Relaxed structures from a DFT study of the etch step *AlCl2 + HCl(g) → *AlCl2-Cl + H (on 1 N) (HCl splitting its H-Cl bond; once the site has reacted with 2 HCl) on bare AlN(10-10)

They can include metastable forms, forms that only their symmetry keeps from distorting, and reference structures, such as a clean host or a free molecule. Many lattices were held, and may come from another functional. Learned potentials proposed many of the starting structures, and made any amorphous part.

A slab (48 Al, 2 Cl, 2 H and 48 N atoms), relaxed in r2SCAN+rVV10 with the first 48 atoms held:
100
Lattice="10.556 0 0 -4.6852 8.7729 0 0 0 25" pbc="T T F"
N 8.3 0.931 6.001
N 0.482 2.393 6
N 3.22 3.856 6
N 5.958 5.318 6
N -1.861 6.78 6
N 0.877 8.242 6
Al 1.306 0.851 6.201
Al 4.044 2.313 6.201
Al 6.782 3.775 6.202
Al -1.037 5.237 6.201
Al 1.701 6.699 6.201
Al 4.439 8.161 6.201
Al 6.656 0.716 6.763
N 3.024 0.928 6.84
Al -1.162 2.178 6.763
N 5.762 2.39 6.84
Al 1.576 3.64 6.763
N -2.057 3.853 6.84
Al 4.313 5.102 6.763
N 0.681 5.315 6.84
Al -3.505 6.564 6.763
N 3.419 6.777 6.84
Al -0.767 8.026 6.763
N -4.399 8.239 6.84
N 6.92 0.221 8.64
N -0.898 1.683 8.64
N 1.84 3.146 8.64
N 4.577 4.608 8.64
N -3.241 6.07 8.64
N -0.503 7.532 8.64
Al -0.009 0.019 8.68
Al 2.728 1.482 8.68
Al 5.466 2.944 8.681
Al -2.352 4.406 8.681
Al 0.386 5.868 8.68
Al 3.124 7.33 8.68
Al 5.277 0.003 9.512
N 1.644 0.218 9.535
Al 8.015 1.465 9.512
N 4.381 1.68 9.535
Al 0.197 2.927 9.512
N 7.119 3.143 9.536
Al 2.934 4.389 9.512
N -0.699 4.605 9.535
Al 5.673 5.851 9.512
N 2.039 6.067 9.535
Al -2.146 7.314 9.512
N 4.777 7.529 9.535
Al 1.364 0.739 11.334
N 8.288 0.944 11.305
Al 4.11 2.191 11.34
N 0.454 2.41 11.34
Al 6.843 3.66 11.341
N 3.207 3.869 11.321
Al -0.979 5.135 11.334
N 5.966 5.347 11.324
Al 1.764 6.595 11.342
N -1.857 6.811 11.329
Al 4.493 8.042 11.341
N 0.855 8.256 11.309
Al 6.628 0.748 12.175
N 2.998 0.943 12.214
Al 9.338 2.182 12.201
N 5.746 2.422 12.194
Al 1.556 3.676 12.159
N -2.048 3.878 12.22
Al 4.308 5.136 12.173
N 0.655 5.336 12.234
Al -3.501 6.613 12.193
N 3.411 6.787 12.204
Al -0.765 8.061 12.236
N -4.408 8.278 12.223
N 6.929 0.188 13.906
Al 2.81 1.46 14.028
N 1.843 3.11 14.008
Al 8.144 4.364 14.028
N 4.604 4.58 13.996
N -3.198 6.079 14.005
Al 5.815 8.738 14.048
N 9.611 1.64 14.081
Al 5.492 2.899 14.079
Al 0.447 5.923 14.055
Al 3.137 7.312 14.085
N -0.473 7.557 14.078
Al 0.135 2.988 14.585
Al 2.899 4.492 14.643
Al 5.641 5.946 14.66
N 4.387 1.672 14.841
N 7.13 3.134 14.829
N 2.064 6.025 14.846
N 4.798 7.483 14.844
Al 5.328 0.137 14.871
N 1.643 0.215 14.851
Al 7.845 1.486 14.881
N -0.684 4.587 14.859
Al -2.131 7.334 14.909
H 1.527 0.45 15.841
H -0.857 4.864 15.83
Cl 6.852 0.462 16.766
Cl -1.926 6.808 16.991

A slab (48 Al, 2 Cl, 2 H and 48 N atoms), relaxed in r2SCAN+rVV10 with the first 48 atoms held:
100
Lattice="10.556 0 0 -4.6852 8.7729 0 0 0 25" pbc="T T F"
N 8.3 0.931 6.001
N 0.482 2.393 6
N 3.22 3.856 6
N 5.958 5.318 6
N -1.861 6.78 6
N 0.877 8.242 6
Al 1.306 0.851 6.201
Al 4.044 2.313 6.201
Al 6.782 3.775 6.202
Al -1.037 5.237 6.201
Al 1.701 6.699 6.201
Al 4.439 8.161 6.201
Al 6.656 0.716 6.763
N 3.024 0.928 6.84
Al -1.162 2.178 6.763
N 5.762 2.39 6.84
Al 1.576 3.64 6.763
N -2.057 3.853 6.84
Al 4.313 5.102 6.763
N 0.681 5.315 6.84
Al -3.505 6.564 6.763
N 3.419 6.777 6.84
Al -0.767 8.026 6.763
N -4.399 8.239 6.84
N 6.92 0.221 8.64
N -0.898 1.683 8.64
N 1.84 3.146 8.64
N 4.577 4.608 8.64
N -3.241 6.07 8.64
N -0.503 7.532 8.64
Al -0.009 0.019 8.68
Al 2.728 1.482 8.68
Al 5.466 2.944 8.681
Al -2.352 4.406 8.681
Al 0.386 5.868 8.68
Al 3.124 7.33 8.68
Al 5.277 0.003 9.512
N 1.644 0.218 9.535
Al 8.015 1.465 9.512
N 4.381 1.68 9.535
Al 0.197 2.927 9.512
N 7.119 3.143 9.536
Al 2.934 4.389 9.512
N -0.699 4.605 9.535
Al 5.673 5.851 9.512
N 2.039 6.067 9.535
Al -2.146 7.314 9.512
N 4.777 7.529 9.535
Al 1.367 0.736 11.328
N 8.279 0.943 11.318
Al 4.114 2.189 11.345
N 0.465 2.413 11.325
Al 6.84 3.659 11.34
N 3.215 3.873 11.323
Al -0.981 5.14 11.332
N 5.96 5.344 11.318
Al 1.763 6.594 11.347
N -1.861 6.81 11.323
Al 4.489 8.042 11.342
N 0.855 8.255 11.321
Al 6.617 0.734 12.209
N 2.997 0.939 12.203
Al 9.355 2.196 12.16
N 5.754 2.418 12.203
Al 1.561 3.684 12.154
N -2.052 3.879 12.221
Al 4.307 5.145 12.181
N 0.65 5.336 12.231
Al -3.505 6.608 12.182
N 3.407 6.799 12.216
Al -0.772 8.054 12.245
N -4.407 8.274 12.213
N 6.907 0.193 13.993
Al 2.804 1.456 14.014
N 9.65 1.651 14.023
N 1.844 3.103 13.986
Al 8.141 4.379 14.031
N 4.625 4.588 14.001
N -3.218 6.075 13.987
Al 5.829 8.733 14.031
Al 5.486 2.895 14.083
Al 0.446 5.927 14.059
Al 3.124 7.306 14.118
N -0.5 7.547 14.074
Al 0.149 3.004 14.57
Al 2.918 4.457 14.643
Al 7.91 1.537 14.699
Al 5.633 5.967 14.672
N 1.641 0.214 14.844
N 4.365 1.698 14.822
N 7.141 3.122 14.844
N 2.076 5.983 14.818
N -0.69 4.585 14.86
Al -2.152 7.32 14.911
N 4.792 7.51 14.853
Al 5.256 0.121 14.979
H 1.526 0.447 15.834
H -0.86 4.861 15.833
Cl -2.146 6.698 16.97
Cl 1.268 8.563 16.99

A slab (48 Al, 2 Cl, 2 H and 48 N atoms), relaxed in r2SCAN+rVV10 with the first 48 atoms held:
100
Lattice="10.556 0 0 -4.6852 8.7729 0 0 0 25" pbc="T T F"
N 8.3 0.931 6.001
N 0.482 2.393 6
N 3.22 3.856 6
N 5.958 5.318 6
N -1.861 6.78 6
N 0.877 8.242 6
Al 1.306 0.851 6.201
Al 4.044 2.313 6.201
Al 6.782 3.775 6.202
Al -1.037 5.237 6.201
Al 1.701 6.699 6.201
Al 4.439 8.161 6.201
Al 6.656 0.716 6.763
N 3.024 0.928 6.84
Al -1.162 2.178 6.763
N 5.762 2.39 6.84
Al 1.576 3.64 6.763
N -2.057 3.853 6.84
Al 4.313 5.102 6.763
N 0.681 5.315 6.84
Al -3.505 6.564 6.763
N 3.419 6.777 6.84
Al -0.767 8.026 6.763
N -4.399 8.239 6.84
N 6.92 0.221 8.64
N -0.898 1.683 8.64
N 1.84 3.146 8.64
N 4.577 4.608 8.64
N -3.241 6.07 8.64
N -0.503 7.532 8.64
Al -0.009 0.019 8.68
Al 2.728 1.482 8.68
Al 5.466 2.944 8.681
Al -2.352 4.406 8.681
Al 0.386 5.868 8.68
Al 3.124 7.33 8.68
Al 5.277 0.003 9.512
N 1.644 0.218 9.535
Al 8.015 1.465 9.512
N 4.381 1.68 9.535
Al 0.197 2.927 9.512
N 7.119 3.143 9.536
Al 2.934 4.389 9.512
N -0.699 4.605 9.535
Al 5.673 5.851 9.512
N 2.039 6.067 9.535
Al -2.146 7.314 9.512
N 4.777 7.529 9.535
Al 1.365 0.739 11.324
N 8.265 0.937 11.338
Al 4.118 2.201 11.348
N 0.471 2.414 11.321
Al 6.837 3.659 11.345
N 3.234 3.888 11.339
Al -0.984 5.137 11.327
N 5.959 5.342 11.32
Al 1.766 6.588 11.344
N -1.871 6.799 11.289
Al 4.49 8.037 11.348
N 0.856 8.254 11.319
Al 6.598 0.727 12.235
N 2.993 0.953 12.203
Al 9.361 2.197 12.15
N 5.752 2.419 12.227
Al 1.578 3.677 12.151
N -2.047 3.875 12.219
Al 4.336 5.156 12.236
N 0.658 5.318 12.218
Al -3.504 6.607 12.184
N 3.4 6.8 12.226
Al -0.803 8.05 12.182
N -4.403 8.277 12.203
N -3.193 6.093 13.949
N -0.547 7.506 13.944
Al 2.802 1.46 14.023
N 9.671 1.652 14.002
N 1.858 3.118 14.002
Al 8.129 4.395 14.023
Al 0.437 5.924 14.021
Al 5.839 8.719 14.023
N 6.859 0.165 14.084
Al 5.49 2.91 14.118
N 4.658 4.627 14.085
Al 3.138 7.292 14.117
Al 0.148 3.019 14.55
Al 7.935 1.529 14.66
Al 2.925 4.493 14.66
N 4.376 1.681 14.842
N 7.165 3.102 14.841
N 2.046 6.008 14.842
N 4.778 7.535 14.841
Al 5.12 0.041 14.886
N 1.655 0.198 14.869
N -0.696 4.599 14.866
Al 5.728 6.004 14.892
Al -2.136 7.302 14.954
H 1.51 0.467 15.846
H -0.82 4.835 15.854
Cl 7.041 6.192 16.805
Cl -0.484 7.813 16.797

A slab (48 Al, 3 Cl, 3 H and 48 N atoms), relaxed in r2SCAN+rVV10 with the first 48 atoms held:
102
Lattice="10.556 0 0 -4.6852 8.7729 0 0 0 25" pbc="T T F"
N 8.3 0.931 6.001
N 0.482 2.393 6
N 3.22 3.856 6
N 5.958 5.318 6
N -1.861 6.78 6
N 0.877 8.242 6
Al 1.306 0.851 6.201
Al 4.044 2.313 6.201
Al 6.782 3.775 6.202
Al -1.037 5.237 6.201
Al 1.701 6.699 6.201
Al 4.439 8.161 6.201
Al 6.656 0.716 6.763
N 3.024 0.928 6.84
Al -1.162 2.178 6.763
N 5.762 2.39 6.84
Al 1.576 3.64 6.763
N -2.057 3.853 6.84
Al 4.313 5.102 6.763
N 0.681 5.315 6.84
Al -3.505 6.564 6.763
N 3.419 6.777 6.84
Al -0.767 8.026 6.763
N -4.399 8.239 6.84
N 6.92 0.221 8.64
N -0.898 1.683 8.64
N 1.84 3.146 8.64
N 4.577 4.608 8.64
N -3.241 6.07 8.64
N -0.503 7.532 8.64
Al -0.009 0.019 8.68
Al 2.728 1.482 8.68
Al 5.466 2.944 8.681
Al -2.352 4.406 8.681
Al 0.386 5.868 8.68
Al 3.124 7.33 8.68
Al 5.277 0.003 9.512
N 1.644 0.218 9.535
Al 8.015 1.465 9.512
N 4.381 1.68 9.535
Al 0.197 2.927 9.512
N 7.119 3.143 9.536
Al 2.934 4.389 9.512
N -0.699 4.605 9.535
Al 5.673 5.851 9.512
N 2.039 6.067 9.535
Al -2.146 7.314 9.512
N 4.777 7.529 9.535
Al 1.361 0.738 11.325
N 8.282 0.957 11.344
Al 4.105 2.218 11.33
N 0.473 2.409 11.314
N 3.216 3.886 11.329
Al -0.993 5.13 11.326
N 5.955 5.336 11.338
Al 1.767 6.582 11.332
N -1.891 6.795 11.304
Al 4.501 8.046 11.347
N 0.87 8.259 11.302
Al 6.84 3.657 11.352
Al -0.79 8.053 12.128
Al 6.62 0.729 12.214
N 3.013 0.96 12.211
Al -1.171 2.222 12.201
N 5.729 2.403 12.237
Al 1.556 3.664 12.178
N -2.065 3.892 12.231
Al 4.314 5.149 12.226
N 0.658 5.316 12.185
Al -3.518 6.586 12.244
N 3.399 6.805 12.206
N -4.39 8.267 12.208
N -0.512 7.503 13.867
Al 2.736 1.485 13.988
N -0.852 1.68 14.004
N 1.852 3.135 14.011
Al 0.418 5.868 13.975
Al 5.827 8.738 14.021
N 6.871 0.178 14.061
Al 5.525 2.947 14.074
Al 8.157 4.376 14.069
N 4.597 4.595 14.056
N -3.218 6.08 14.084
Al 3.147 7.303 14.079
Al 7.99 1.515 14.666
Al 2.865 4.544 14.653
N 1.669 0.193 14.838
N 7.164 3.063 14.824
N -0.687 4.602 14.843
N 2.007 6.075 14.817
Al -2.085 7.352 14.823
N 4.77 7.542 14.81
Al 0.515 8.675 14.839
N 4.399 1.617 14.884
Al 0.198 2.943 14.898
Al 5.628 5.957 14.988
H 1.494 0.491 15.804
H -0.778 4.865 15.829
H 4.232 1.883 15.858
Cl -0.684 7.732 16.726
Cl 0.55 2.47 16.967
Cl 5.965 5.38 17.031

A slab (48 Al, 3 Cl, 3 H and 48 N atoms), relaxed in r2SCAN+rVV10 with the first 48 atoms held:
102
Lattice="10.556 0 0 -4.6852 8.7729 0 0 0 25" pbc="T T F"
N 8.3 0.931 6.001
N 0.482 2.393 6
N 3.22 3.856 6
N 5.958 5.318 6
N -1.861 6.78 6
N 0.877 8.242 6
Al 1.306 0.851 6.201
Al 4.044 2.313 6.201
Al 6.782 3.775 6.202
Al -1.037 5.237 6.201
Al 1.701 6.699 6.201
Al 4.439 8.161 6.201
Al 6.656 0.716 6.763
N 3.024 0.928 6.84
Al -1.162 2.178 6.763
N 5.762 2.39 6.84
Al 1.576 3.64 6.763
N -2.057 3.853 6.84
Al 4.313 5.102 6.763
N 0.681 5.315 6.84
Al -3.505 6.564 6.763
N 3.419 6.777 6.84
Al -0.767 8.026 6.763
N -4.399 8.239 6.84
N 6.92 0.221 8.64
N -0.898 1.683 8.64
N 1.84 3.146 8.64
N 4.577 4.608 8.64
N -3.241 6.07 8.64
N -0.503 7.532 8.64
Al -0.009 0.019 8.68
Al 2.728 1.482 8.68
Al 5.466 2.944 8.681
Al -2.352 4.406 8.681
Al 0.386 5.868 8.68
Al 3.124 7.33 8.68
Al 5.277 0.003 9.512
N 1.644 0.218 9.535
Al 8.015 1.465 9.512
N 4.381 1.68 9.535
Al 0.197 2.927 9.512
N 7.119 3.143 9.536
Al 2.934 4.389 9.512
N -0.699 4.605 9.535
Al 5.673 5.851 9.512
N 2.039 6.067 9.535
Al -2.146 7.314 9.512
N 4.777 7.529 9.535
Al 1.368 0.74 11.329
N 8.288 0.958 11.324
Al 4.101 2.201 11.333
N 0.473 2.41 11.316
Al 6.843 3.656 11.34
N 3.202 3.875 11.327
Al -0.987 5.132 11.33
N 5.952 5.335 11.323
Al 1.761 6.589 11.341
N -1.866 6.809 11.319
Al 4.497 8.054 11.339
N 0.858 8.258 11.321
Al 6.633 0.732 12.197
N 3.016 0.946 12.222
Al -1.171 2.21 12.201
N 5.735 2.408 12.218
Al 1.539 3.673 12.186
N -2.062 3.878 12.214
Al 4.296 5.143 12.178
N 0.648 5.339 12.21
Al -3.51 6.603 12.187
N 3.409 6.804 12.205
Al -0.774 8.044 12.231
N -4.401 8.275 12.21
N 6.92 0.211 13.992
Al 2.734 1.469 13.998
N -0.88 1.681 14.022
Al 5.525 2.928 14.044
N 1.84 3.12 13.999
Al 8.173 4.369 14.036
N 4.594 4.575 14.03
Al 0.413 5.893 14.03
N -3.225 6.058 13.982
Al 5.825 8.758 14.031
Al 3.139 7.319 14.085
N -0.51 7.541 14.05
Al 2.852 4.519 14.625
Al 7.957 1.553 14.694
Al 5.633 5.968 14.674
N 1.654 0.195 14.833
N 7.135 3.118 14.849
N -0.689 4.589 14.831
N 2.038 6.056 14.799
N 4.792 7.511 14.834
N 4.387 1.654 14.851
Al 0.196 2.942 14.907
Al -2.162 7.301 14.912
Al 0.631 8.753 14.946
H 1.476 0.473 15.804
H 4.276 1.901 15.839
H -0.843 4.876 15.805
Cl 0.562 2.479 16.969
Cl -2.164 6.693 16.966
Cl 1.108 8.6 17.018

A slab (48 Al, 2 Cl, 2 H and 48 N atoms), relaxed in r2SCAN+rVV10 with the first 48 atoms held:
100
Lattice="10.556 0 0 -4.6852 8.7729 0 0 0 25" pbc="T T F"
N 8.3 0.931 6.001
N 0.482 2.393 6
N 3.22 3.856 6
N 5.958 5.318 6
N -1.861 6.78 6
N 0.877 8.242 6
Al 1.306 0.851 6.201
Al 4.044 2.313 6.201
Al 6.782 3.775 6.202
Al -1.037 5.237 6.201
Al 1.701 6.699 6.201
Al 4.439 8.161 6.201
Al 6.656 0.716 6.763
N 3.024 0.928 6.84
Al -1.162 2.178 6.763
N 5.762 2.39 6.84
Al 1.576 3.64 6.763
N -2.057 3.853 6.84
Al 4.313 5.102 6.763
N 0.681 5.315 6.84
Al -3.505 6.564 6.763
N 3.419 6.777 6.84
Al -0.767 8.026 6.763
N -4.399 8.239 6.84
N 6.92 0.221 8.64
N -0.898 1.683 8.64
N 1.84 3.146 8.64
N 4.577 4.608 8.64
N -3.241 6.07 8.64
N -0.503 7.532 8.64
Al -0.009 0.019 8.68
Al 2.728 1.482 8.68
Al 5.466 2.944 8.681
Al -2.352 4.406 8.681
Al 0.386 5.868 8.68
Al 3.124 7.33 8.68
Al 5.277 0.003 9.512
N 1.644 0.218 9.535
Al 8.015 1.465 9.512
N 4.381 1.68 9.535
Al 0.197 2.927 9.512
N 7.119 3.143 9.536
Al 2.934 4.389 9.512
N -0.699 4.605 9.535
Al 5.673 5.851 9.512
N 2.039 6.067 9.535
Al -2.146 7.314 9.512
N 4.777 7.529 9.535
Al 1.363 0.743 11.33
N 8.292 0.953 11.326
Al 4.106 2.199 11.343
N 0.471 2.412 11.312
Al 6.841 3.659 11.343
N 3.205 3.874 11.326
Al -0.979 5.129 11.33
N 5.95 5.34 11.327
Al 1.763 6.586 11.343
N -1.871 6.799 11.312
Al 4.498 8.046 11.343
N 0.862 8.26 11.326
Al 6.638 0.749 12.187
N 3 0.947 12.212
Al -1.168 2.216 12.191
N 5.748 2.416 12.219
Al 1.547 3.665 12.191
N -2.06 3.883 12.212
Al 4.295 5.135 12.186
N 0.657 5.334 12.212
Al -3.51 6.602 12.191
N 3.405 6.802 12.219
Al -0.796 8.052 12.191
N -4.403 8.269 12.211
N 6.932 0.198 14.03
Al 2.773 1.488 14.031
N -0.877 1.679 14.002
N 1.831 3.125 14.003
Al 8.173 4.372 14.031
N 4.589 4.585 14.03
Al 0.431 5.874 14.032
N -3.219 6.066 14.002
N -0.511 7.511 14.003
Al 5.83 8.758 14.031
Al 5.485 2.908 14.102
Al 3.142 7.295 14.102
Al 5.206 0.104 14.666
Al 7.971 1.58 14.666
Al 2.863 4.491 14.666
Al 5.628 5.967 14.666
N 1.654 0.199 14.824
N 4.384 1.657 14.847
N 7.138 3.127 14.846
N -0.689 4.585 14.824
N 2.041 6.043 14.848
N 4.795 7.513 14.848
Al 0.192 2.935 14.899
Al -2.15 7.322 14.898
H 1.503 0.48 15.799
H -0.839 4.867 15.8
Cl 0.449 2.439 16.971
Cl -1.888 6.83 16.972
